Relaxed structures: I41/a BaWO4(001) on F-43m InP(110)

3 cells of BaWO4(001) on 4 of InP(110), with [110] along [1-10]; the film is strained by +4.9% and −1.1% in the plane and −1.8% along its normal. The learned potential PET-MAD placed the film on the substrate, for up to three pairs of terminations. DFT then relaxed up to 6 Å on each side of the interface, with the rest of the substrate held and the rest of the film rigid, and the same atoms of each slab alone.

The interface (18 Ba, 44 In, 72 O, 44 P and 18 W atoms), relaxed in r2SCAN+rVV10:
196
Lattice="-8.3241 0 0 -4.162 -11.772 0 0 0 53.76" pbc="T T F"
P -10.407 -7.537 6.803
P -6.245 -7.537 6.803
P -6.245 -1.651 6.803
P -2.083 -1.651 6.803
In -8.327 -6.304 7.464
In -4.165 -6.304 7.464
In -8.327 -0.418 7.464
In -4.165 -0.418 7.464
In -10.403 -8.842 9.024
In -6.241 -8.842 9.024
In -6.24 -2.956 9.024
In -2.079 -2.956 9.024
P -8.322 -10.306 9.123
P -4.16 -10.306 9.123
P -8.322 -4.42 9.123
P -4.16 -4.42 9.123
P -10.404 -7.389 11.157
P -6.242 -7.389 11.157
In -8.322 -5.907 11.217
In -4.16 -5.907 11.217
P -6.242 -1.503 11.157
P -2.08 -1.503 11.157
In -8.322 -0.021 11.217
In -4.16 -0.021 11.217
P -8.324 -10.3 13.264
P -4.162 -10.3 13.264
In -10.405 -8.829 13.264
In -6.243 -8.829 13.264
P -8.324 -4.415 13.264
P -4.162 -4.415 13.264
In -6.243 -2.943 13.264
In -2.081 -2.943 13.264
P -10.405 -7.358 15.345
P -6.243 -7.358 15.345
In -8.324 -5.886 15.345
In -4.162 -5.886 15.345
P -6.243 -1.472 15.345
P -2.081 -1.472 15.345
In -4.162 0 15.345
In 0 0 15.345
P -8.324 -10.3 17.425
P -4.162 -10.3 17.425
In -10.405 -8.829 17.425
In -6.243 -8.829 17.425
P -8.324 -4.415 17.425
P -4.162 -4.415 17.425
In -6.243 -2.943 17.425
In -2.081 -2.943 17.425
P -10.405 -7.358 19.506
P -6.243 -7.358 19.506
In -8.324 -5.886 19.506
In -4.162 -5.886 19.506
P -6.243 -1.472 19.506
P -2.081 -1.472 19.506
In -4.162 0 19.506
In 0 0 19.506
P -8.324 -10.3 21.588
P -4.162 -10.3 21.588
In -10.405 -8.829 21.588
In -6.243 -8.829 21.588
P -8.324 -4.415 21.588
P -4.162 -4.415 21.588
In -6.243 -2.943 21.588
In -2.081 -2.943 21.588
In -8.335 -5.972 23.609
In -4.166 -5.973 23.61
P -6.242 -1.402 23.627
P -2.079 -1.39 23.634
In -8.339 -11.688 23.728
In -4.146 -11.703 23.698
P -6.253 -7.43 23.675
P -10.411 -7.456 23.77
P -4.207 -4.327 25.535
P -8.288 -4.416 25.601
In -2.057 -3.015 25.577
In -6.285 -2.887 25.674
In -6.242 -8.865 25.799
P -8.346 -10.324 25.943
P -4.143 -10.303 25.869
In -10.409 -8.743 26.069
In -4.22 -5.827 27.515
In -8.214 -5.973 27.578
In -4.113 -0.543 27.588
In -8.462 -0.417 27.563
P -6.162 -7.354 27.803
P -2.077 -1.996 27.861
P -6.324 -1.753 27.944
P -10.423 -7.081 28.092
O -4.712 -4.487 29.414
O -7.714 -4.834 29.524
O -4.937 -11.571 29.72
O -11.401 -9.485 29.773
O -3.707 -0.201 29.849
O -8.569 -8.585 29.999
W -6.198 -4.486 30.442
Ba -2.038 -4.472 30.528
W -10.208 -8.537 30.684
Ba -6.049 -8.476 30.706
W -2.138 -0.365 30.726
Ba -6.299 -0.277 30.75
O -2.478 -6.964 31.409
O -6.445 -3.01 31.407
O -1.735 -1.937 31.485
O -5.908 -5.836 31.558
O -6.412 -10.878 31.964
O -10.024 -9.707 32.048
O -8.669 -4.958 32.682
O -3.654 -3.88 32.702
O -4.467 -1.04 32.704
O -4.479 -8.855 32.774
O -7.793 -7.789 32.751
O -7.874 -0.016 32.775
W -4.058 -10.303 33.73
W -8.222 -6.362 33.714
Ba -4.02 -6.388 33.684
Ba -8.243 -2.485 33.701
W -4.058 -2.456 33.712
Ba -8.231 -10.28 33.819
O -5.469 -10.683 34.732
O -10.972 -9.895 34.724
O -9.632 -6.759 34.732
O -6.81 -5.971 34.724
O -5.469 -2.835 34.732
O -2.648 -2.046 34.724
O -7.553 -8.724 35.841
O -4.731 -7.933 35.845
O -3.391 -4.8 35.841
O -8.892 -4.009 35.845
O -7.553 -0.875 35.841
O -4.731 -0.085 35.845
Ba -10.303 -8.329 36.822
Ba -6.141 -4.406 36.822
Ba -1.979 -0.481 36.822
W -6.143 -8.329 36.855
W -1.981 -4.405 36.855
W -6.143 -0.481 36.855
O -10.713 -10.824 37.855
O -5.743 -9.757 37.859
O -6.551 -6.9 37.855
O -9.905 -5.833 37.859
O -2.389 -2.976 37.855
O -5.743 -1.909 37.859
O -7.822 -11.721 38.88
O -8.629 -8.864 38.882
O -3.66 -7.797 38.88
O -4.467 -4.94 38.882
O -7.822 -3.873 38.88
O -8.629 -1.016 38.882
W -8.222 -10.292 39.884
Ba -4.06 -10.293 39.918
Ba -8.222 -6.369 39.918
W -4.06 -6.368 39.884
W -8.222 -2.444 39.884
Ba -4.06 -2.445 39.918
O -9.632 -10.683 40.9
O -6.81 -9.895 40.892
O -5.469 -6.759 40.9
O -2.648 -5.971 40.892
O -1.307 -2.835 40.9
O -6.81 -2.046 40.892
O -3.391 -8.724 42.009
O -8.893 -7.933 42.013
O -7.553 -4.8 42.009
O -4.731 -4.009 42.013
O -3.391 -0.875 42.009
O -0.568 -0.085 42.013
W -10.305 -8.331 43.021
Ba -6.141 -8.332 42.99
W -6.143 -4.407 43.021
Ba -1.979 -4.408 42.99
Ba -6.141 -0.484 42.99
W -1.981 -0.483 43.021
O -6.541 -10.817 44.01
O -9.916 -9.77 44.011
O -10.703 -6.893 44.01
O -5.754 -5.846 44.011
O -6.541 -2.969 44.01
O -1.592 -1.922 44.011
O -4.398 -8.79 45.029
O -7.9 -7.878 45.02
O -8.56 -4.866 45.029
O -3.739 -3.954 45.02
O -4.398 -0.942 45.029
O -7.901 -0.03 45.02
W -4.066 -10.298 45.971
W -8.228 -6.374 45.971
W -4.066 -2.45 45.971
Ba -8.23 -10.296 46.087
Ba -4.068 -6.372 46.087
Ba -8.23 -2.448 46.087
O -5.499 -10.57 46.967
O -10.955 -10.029 46.964
O -9.661 -6.646 46.967
O -6.793 -6.105 46.964
O -5.499 -2.723 46.967
O -2.631 -2.181 46.964

The strained slab of I41/a BaWO4(001) alone (18 Ba, 72 O and 18 W atoms), relaxed in r2SCAN+rVV10:
108
Lattice="-8.3241 0 0 -4.162 -11.772 0 0 0 30.24" pbc="T T F"
O -3.413 -8.59 6.536
O -8.891 -8.049 6.538
O -7.576 -4.667 6.536
O -4.731 -4.124 6.537
O -3.414 -0.743 6.536
O -0.569 -0.199 6.537
Ba -6.154 -8.318 7.411
Ba -1.992 -4.394 7.411
Ba -6.154 -0.47 7.411
W -10.315 -8.318 7.544
W -6.154 -4.394 7.544
W -1.992 -0.47 7.544
O -6.478 -10.735 8.492
O -9.992 -9.825 8.494
O -10.639 -6.811 8.492
O -5.83 -5.9 8.493
O -6.478 -2.887 8.492
O -1.668 -1.976 8.493
O -12.009 -11.719 9.472
O -4.459 -8.839 9.471
O -7.847 -7.795 9.472
O -8.621 -4.915 9.471
O -3.685 -3.871 9.472
O -4.459 -0.992 9.471
Ba -8.232 -10.279 10.513
W -4.069 -10.278 10.466
W -8.231 -6.354 10.466
Ba -4.07 -6.355 10.513
Ba -8.232 -2.431 10.513
W -4.069 -2.43 10.466
O -5.477 -10.67 11.483
O -10.98 -9.882 11.475
O -9.639 -6.746 11.483
O -6.818 -5.958 11.475
O -5.477 -2.822 11.483
O -2.656 -2.034 11.475
O -7.561 -8.711 12.592
O -4.738 -7.92 12.596
O -3.399 -4.787 12.592
O -8.9 -3.996 12.596
O -7.561 -0.863 12.592
O -4.738 -0.072 12.596
Ba -10.311 -8.316 13.572
W -6.151 -8.316 13.605
Ba -6.149 -4.393 13.572
W -1.989 -4.392 13.605
W -6.151 -0.468 13.605
Ba -1.987 -0.469 13.572
O -10.721 -10.811 14.605
O -5.75 -9.744 14.61
O -6.559 -6.887 14.605
O -9.912 -5.82 14.61
O -2.397 -2.963 14.605
O -5.75 -1.896 14.61
O -7.829 -11.708 15.631
O -8.637 -8.851 15.633
O -3.667 -7.784 15.631
O -4.475 -4.927 15.633
O -7.829 -3.86 15.631
O -8.637 -1.003 15.633
W -8.23 -10.279 16.634
W -4.068 -6.355 16.634
W -8.23 -2.431 16.634
Ba -4.068 -10.28 16.668
Ba -8.23 -6.356 16.668
Ba -4.068 -2.432 16.668
O -6.818 -9.882 17.643
O -2.656 -5.958 17.643
O -6.818 -2.034 17.643
O -9.639 -10.67 17.65
O -5.477 -6.746 17.65
O -1.315 -2.822 17.65
O -3.399 -8.711 18.76
O -8.9 -7.92 18.764
O -7.561 -4.787 18.76
O -4.738 -3.996 18.764
O -3.399 -0.863 18.76
O -0.576 -0.072 18.764
Ba -6.149 -8.319 19.741
Ba -1.987 -4.395 19.741
Ba -6.149 -0.471 19.741
W -10.312 -8.318 19.771
W -6.151 -4.394 19.771
W -1.988 -0.47 19.771
O -6.549 -10.804 20.76
O -9.924 -9.757 20.762
O -10.711 -6.88 20.76
O -5.762 -5.833 20.762
O -6.549 -2.956 20.76
O -1.6 -1.909 20.762
O -4.406 -8.777 21.78
O -7.908 -7.865 21.771
O -8.568 -4.853 21.78
O -3.746 -3.941 21.771
O -4.406 -0.929 21.78
O -7.908 -0.017 21.771
W -4.074 -10.285 22.722
W -8.236 -6.361 22.722
W -4.074 -2.437 22.722
Ba -8.238 -10.283 22.838
Ba -4.076 -6.359 22.838
Ba -8.238 -2.435 22.838
O -5.507 -10.557 23.718
O -10.963 -10.016 23.715
O -9.669 -6.633 23.718
O -6.801 -6.092 23.715
O -5.507 -2.709 23.718
O -2.639 -2.168 23.715
